Relaxed surfaces of Ti2V2C3 (C2/m)

Miller indices refer to the conventional cell with roughly a = 10.1 Å, b = 3.0 Å, c = 5.1 Å, beta = 103.8°. A slab's termination, or an adsorbate's site, needn't be the most stable one. Unless it was free, the lattice is the bulk crystal's, which may come from another functional.

A (31-1) slab with C added as an adsorbate (C13Ti8V8), relaxed in r2SCAN with the first 14 atoms held:
29
Lattice="5.9411 0 0 2.5847 5.8817 0 0 0 21.5031" pbc="T T F"
C 2.731 2.891 6.223
C 5.763 2.972 6.182
C 2.596 5.876 6.151
Ti 4.165 4.422 6.348
Ti 4.337 1.438 6.351
V 1.19 1.591 6.358
V 7.304 4.282 6.458
V 5.687 2.99 8.263
Ti 0.074 0.016 8.418
C 4.397 1.445 8.411
C 4.234 4.408 8.426
C 7.159 4.366 8.44
Ti 2.8 2.881 8.483
V 5.72 5.767 8.554
Ti 4.481 1.469 10.528
V 4.144 4.459 10.525
C 2.843 2.898 10.591
Ti 7.182 4.331 10.557
C 5.628 5.849 10.568
C 2.689 5.862 10.578
V 1.57 1.373 10.697
V 5.842 2.903 12.644
V 2.663 5.863 12.556
C 1.448 1.407 12.705
Ti 2.877 2.918 12.664
C 4.278 4.352 12.725
Ti 5.672 5.808 12.653
C 4.537 1.44 12.793
C 7.229 4.363 12.798

A (31-1) slab with O added as an adsorbate (C12OTi8V8), relaxed in r2SCAN with the first 14 atoms held:
29
Lattice="5.9411 0 0 2.5847 5.8817 0 0 0 21.5031" pbc="T T F"
C 2.731 2.891 6.223
C 5.763 2.972 6.182
C 2.596 5.876 6.151
Ti 4.165 4.422 6.348
Ti 4.337 1.438 6.351
V 1.19 1.591 6.358
V 7.304 4.282 6.458
V 5.687 2.99 8.263
Ti 0.074 0.016 8.418
C 4.397 1.445 8.411
C 4.234 4.408 8.426
C 7.159 4.366 8.44
Ti 2.8 2.881 8.483
V 5.72 5.767 8.554
Ti 4.471 1.464 10.517
V 4.14 4.477 10.47
C 2.873 2.913 10.595
Ti 7.197 4.345 10.562
C 5.618 5.844 10.57
C 2.686 5.87 10.566
V 1.555 1.393 10.72
V 5.929 0.046 12.543
V 6.044 2.784 12.619
Ti 2.952 2.941 12.628
Ti 5.64 5.797 12.623
C 1.476 1.43 12.786
C 4.553 1.438 12.772
O 4.218 4.433 12.786
C 7.226 4.365 12.791
